Relaxed structures: I4/mcm Ta2Si(101) on Pmc21 AlGaN2(010) [wurtzite (10-10)]

4 cells of Ta2Si(101) on 6 of AlGaN2(010), with [1-1-1] along [001]; the film is strained by +1.2% and −3.2% in the plane and +0.8% along its normal. The learned potential PET-MAD placed the film on the substrate, for up to three pairs of terminations. DFT then relaxed up to 6 Å on each side of the interface, with the rest of the substrate held and the rest of the film rigid, and the same atoms of each slab alone.

The interface (48 Al, 48 Ga, 96 N, 24 Si and 48 Ta atoms), relaxed in r2SCAN+rVV10:
264
Lattice="0 5.0877 0 -18.8488 0 0 0 0 46.08" pbc="T T F"
N -15.707 1.965 7.009
N -12.566 1.965 7.009
N -9.424 1.965 7.009
N -6.283 1.965 7.009
N -3.141 1.965 7.009
N 0 1.965 7.009
Ga -15.708 0.17 7.223
Ga -12.566 0.17 7.223
Ga -9.425 0.17 7.223
Ga -6.283 0.17 7.223
Ga -3.142 0.17 7.223
Ga 0 0.17 7.223
Al -17.277 2.531 7.772
Al -14.135 2.531 7.772
Al -10.994 2.531 7.772
Al -7.853 2.531 7.772
Al -4.711 2.531 7.772
Al -1.57 2.531 7.772
N -17.278 4.422 7.878
N -14.136 4.422 7.878
N -10.995 4.422 7.878
N -7.853 4.422 7.878
N -4.712 4.422 7.878
N -1.57 4.422 7.878
N -17.278 1.895 9.614
N -14.137 1.895 9.614
N -10.995 1.895 9.614
N -7.854 1.895 9.614
N -4.713 1.895 9.614
N -1.571 1.895 9.614
Al -17.278 0.012 9.697
Al -14.136 0.012 9.697
Al -10.995 0.012 9.697
Al -7.854 0.012 9.697
Al -4.712 0.012 9.697
Al -1.571 0.012 9.697
Ga -15.708 2.53 10.541
Ga -12.566 2.53 10.541
Ga -9.425 2.53 10.541
Ga -6.283 2.53 10.541
Ga -3.142 2.53 10.541
Ga 0 2.53 10.541
N -15.708 4.499 10.523
N -12.566 4.499 10.523
N -9.425 4.499 10.523
N -6.283 4.499 10.523
N -3.142 4.499 10.523
N 0 4.499 10.523
Ga -15.707 0.002 12.381
Ga -12.566 0.002 12.381
Ga -9.424 0.002 12.381
Ga -6.283 0.002 12.381
Ga -3.141 0.002 12.381
Ga 0 0.002 12.381
N -15.707 1.963 12.41
N -12.566 1.963 12.41
N -9.424 1.963 12.41
N -6.283 1.963 12.41
N -3.141 1.963 12.41
N 0 1.963 12.41
Al -17.278 2.544 13.282
Al -14.137 2.544 13.282
Al -10.995 2.544 13.282
Al -7.854 2.544 13.282
Al -4.712 2.544 13.282
Al -1.571 2.544 13.282
N -17.278 4.433 13.319
N -14.137 4.433 13.319
N -10.995 4.433 13.319
N -7.854 4.433 13.319
N -4.712 4.433 13.319
N -1.571 4.433 13.319
N -17.278 1.889 15.047
N -14.137 1.889 15.047
N -10.995 1.889 15.047
N -7.854 1.889 15.047
N -4.712 1.889 15.047
N -1.571 1.889 15.047
Al -17.278 0 15.084
Al -14.137 0 15.084
Al -10.995 0 15.084
Al -7.854 0 15.084
Al -4.712 0 15.084
Al -1.571 0 15.084
Ga -15.707 2.546 15.985
Ga -12.566 2.546 15.985
Ga -9.424 2.546 15.985
Ga -6.283 2.546 15.985
Ga -3.141 2.546 15.985
Ga 0 2.546 15.985
N -15.707 4.507 15.956
N -12.566 4.507 15.956
N -9.424 4.507 15.956
N -6.283 4.507 15.956
N -3.141 4.507 15.956
N 0 4.507 15.956
Ga -15.707 0.002 17.816
Ga -12.566 0.002 17.816
Ga -9.424 0.002 17.816
Ga -6.283 0.002 17.816
Ga -3.141 0.002 17.816
Ga 0 0.002 17.816
N -15.707 1.963 17.845
N -12.566 1.963 17.845
N -9.424 1.963 17.845
N -6.283 1.963 17.845
N -3.141 1.963 17.845
N 0 1.963 17.845
Al -17.278 2.544 18.717
Al -14.137 2.544 18.717
Al -10.995 2.544 18.717
Al -7.854 2.544 18.717
Al -4.712 2.544 18.717
Al -1.571 2.544 18.717
N -17.278 4.433 18.754
N -14.137 4.433 18.754
N -10.995 4.433 18.754
N -7.854 4.433 18.754
N -4.712 4.433 18.754
N -1.571 4.433 18.754
Al -17.278 0 20.519
Al -14.137 0 20.519
Al -10.995 0 20.519
Al -7.854 0 20.519
Al -4.712 0 20.519
Al -1.571 0 20.519
N -17.278 1.889 20.482
N -14.137 1.889 20.482
N -10.995 1.889 20.482
N -7.854 1.889 20.482
N -4.712 1.889 20.482
N -1.571 1.889 20.482
Ga -15.707 2.546 21.421
Ga -12.566 2.546 21.421
Ga -9.424 2.546 21.421
Ga -6.283 2.546 21.421
Ga -3.141 2.546 21.421
Ga 0 2.546 21.421
N -15.707 4.507 21.392
N -12.566 4.507 21.392
N -9.424 4.507 21.392
N -6.283 4.507 21.392
N -3.141 4.507 21.392
N 0 4.507 21.392
Ga -9.437 0.038 23.217
N -6.285 1.944 23.24
Ga -6.263 5.085 23.227
Ga -15.693 0.007 23.268
Ga -12.547 0.036 23.264
N -18.817 1.926 23.284
N -3.154 1.909 23.256
N -15.697 1.972 23.31
N -12.564 1.999 23.285
N -9.423 1.987 23.252
Ga -3.155 5.037 23.266
Ga -18.837 5.05 23.271
Al -4.731 2.483 24.131
Al -1.573 2.461 24.102
Al -10.977 2.608 24.118
Al -7.838 2.573 24.094
N -7.858 4.449 24.089
Al -17.269 2.525 24.217
Al -14.126 2.587 24.186
N -1.575 4.342 24.168
N -17.256 4.42 24.219
N -4.735 4.369 24.197
N -14.11 4.481 24.22
N -10.97 4.496 24.213
Al -7.882 0.066 25.794
N -1.6 1.695 25.818
N -7.828 1.928 25.824
N -4.784 1.747 25.851
N -10.931 1.984 25.865
Al -14.065 0.068 25.997
Al -10.888 0.107 26.009
N -17.272 1.845 26.035
N -14.089 1.972 25.986
Al -1.608 4.905 25.963
Al -17.243 5.034 26.014
Al -4.811 4.952 26.002
Ga -3.176 2.236 26.742
Ga -9.366 2.645 26.764
N -3.205 4.237 26.82
N -0.01 4.362 26.782
N -6.457 4.514 26.832
Ga -0.167 2.383 26.903
Ga -12.441 2.692 26.872
N -15.62 4.542 26.873
N -9.304 4.583 26.861
N -12.457 4.696 26.883
Ga -6.29 2.424 26.978
Ga -15.649 2.549 26.992
Ta -7.606 4.641 28.544
Si -18.411 4.593 28.576
Ta -12.692 0.7 28.833
Ta -3.292 3.764 28.865
Ta -17.461 2.009 28.984
Si -8.689 2.015 29.018
Ta -15.735 4.616 28.989
Si -3.981 1.203 29.065
Si -13.479 3.312 29.172
Ta -10.882 3.387 29.447
Ta -1.458 1.173 29.506
Ta -6.165 2.302 29.675
Ta -15.074 1.974 30.607
Ta -10.362 0.819 30.726
Ta -0.859 3.557 30.688
Ta -5.523 4.794 30.716
Si -7.799 0.871 31.028
Si -17.154 3.55 31.018
Si -12.527 2.172 31.058
Si -3.022 4.906 31.125
Ta -8.433 3.419 31.292
Ta -17.882 0.95 31.381
Ta -3.705 2.32 31.428
Ta -13.15 4.731 31.389
Ta -1.424 0.992 32.734
Ta -6.184 2.197 32.706
Ta -10.87 3.45 32.655
Ta -15.591 4.769 32.71
Si -11.55 0.908 33.02
Si -16.248 2.208 32.979
Si -2.089 3.528 33.016
Si -6.846 4.725 32.992
Ta -9.008 0.969 33.329
Ta -13.722 2.231 33.363
Ta -18.415 3.516 33.38
Ta -4.295 4.807 33.386
Ta -17.859 0.895 34.622
Ta -3.723 2.167 34.622
Ta -8.435 3.439 34.622
Ta -13.147 4.711 34.622
Si -15.318 0.971 34.993
Si -1.181 2.243 34.993
Si -5.893 3.515 34.993
Si -10.605 4.787 34.993
Ta -6.584 0.967 35.325
Ta -11.296 2.239 35.325
Ta -16.008 3.511 35.325
Ta -1.871 4.783 35.325
Ta -9.005 0.978 36.614
Ta -13.717 2.25 36.614
Ta -18.429 3.522 36.614
Ta -4.293 4.794 36.614
Si -0.246 0.938 36.914
Si -4.958 2.209 36.914
Si -9.67 3.481 36.914
Si -14.383 4.753 36.914
Ta -16.567 1.039 37.296
Ta -2.431 2.311 37.296
Ta -7.143 3.583 37.296
Ta -11.855 4.855 37.296
Ta -6.616 0.958 38.432
Ta -11.328 2.23 38.432
Ta -16.041 3.502 38.432
Ta -1.904 4.774 38.432
Ta -14.136 1.138 39.005
Ta 0 2.41 39.005
Ta -4.712 3.682 39.005
Ta -9.424 4.954 39.005
Si -4.049 1.085 39.101
Si -8.761 2.357 39.101
Si -13.473 3.629 39.101
Si -18.186 4.901 39.101

The strained slab of I4/mcm Ta2Si(101) alone (24 Si and 48 Ta atoms), relaxed in r2SCAN+rVV10:
72
Lattice="0 5.0877 0 -18.8488 0 0 0 0 24" pbc="T T F"
Si -3.946 0.827 6.862
Si -8.659 2.099 6.862
Si -13.371 3.37 6.862
Si -18.083 4.642 6.862
Ta -12.711 0.779 6.977
Ta -17.422 2.051 6.977
Ta -3.287 3.323 6.977
Ta -7.999 4.595 6.977
Ta -1.392 0.91 7.521
Ta -6.104 2.182 7.521
Ta -10.816 3.454 7.521
Ta -15.528 4.726 7.521
Ta -10.235 0.821 8.643
Ta -14.947 2.093 8.643
Ta -0.811 3.365 8.643
Ta -5.523 4.637 8.643
Si -7.704 0.908 9.074
Si -12.416 2.18 9.074
Si -17.128 3.452 9.074
Si -2.992 4.724 9.074
Ta -17.819 0.87 9.342
Ta -3.682 2.142 9.342
Ta -8.395 3.414 9.342
Ta -13.107 4.686 9.342
Ta -1.39 0.882 10.717
Ta -6.103 2.154 10.717
Ta -10.815 3.425 10.717
Ta -15.527 4.697 10.717
Si -11.495 0.862 10.983
Si -16.208 2.134 10.983
Si -2.071 3.406 10.983
Si -6.783 4.678 10.983
Ta -8.962 0.909 11.36
Ta -13.674 2.181 11.36
Ta -18.386 3.453 11.36
Ta -4.25 4.725 11.36
Ta -17.817 0.836 12.615
Ta -3.68 2.107 12.615
Ta -8.392 3.379 12.615
Ta -13.104 4.651 12.615
Si -15.275 0.912 12.987
Si -1.139 2.184 12.987
Si -5.851 3.456 12.987
Si -10.563 4.728 12.987
Ta -6.541 0.908 13.319
Ta -11.253 2.18 13.319
Ta -15.965 3.452 13.319
Ta -1.829 4.724 13.319
Ta -8.962 0.919 14.608
Ta -13.675 2.191 14.608
Ta -18.387 3.463 14.608
Ta -4.25 4.735 14.608
Si -0.203 0.878 14.907
Si -4.916 2.15 14.907
Si -9.628 3.422 14.907
Si -14.34 4.694 14.907
Ta -16.525 0.98 15.29
Ta -2.388 2.252 15.29
Ta -7.101 3.524 15.29
Ta -11.813 4.796 15.29
Ta -6.574 0.898 16.425
Ta -11.286 2.17 16.425
Ta -15.998 3.442 16.425
Ta -1.862 4.714 16.425
Ta -14.094 1.079 16.999
Ta -18.806 2.351 16.999
Ta -4.67 3.623 16.999
Ta -9.382 4.894 16.999
Si -4.006 1.026 17.094
Si -8.719 2.298 17.094
Si -13.431 3.57 17.094
Si -18.143 4.842 17.094
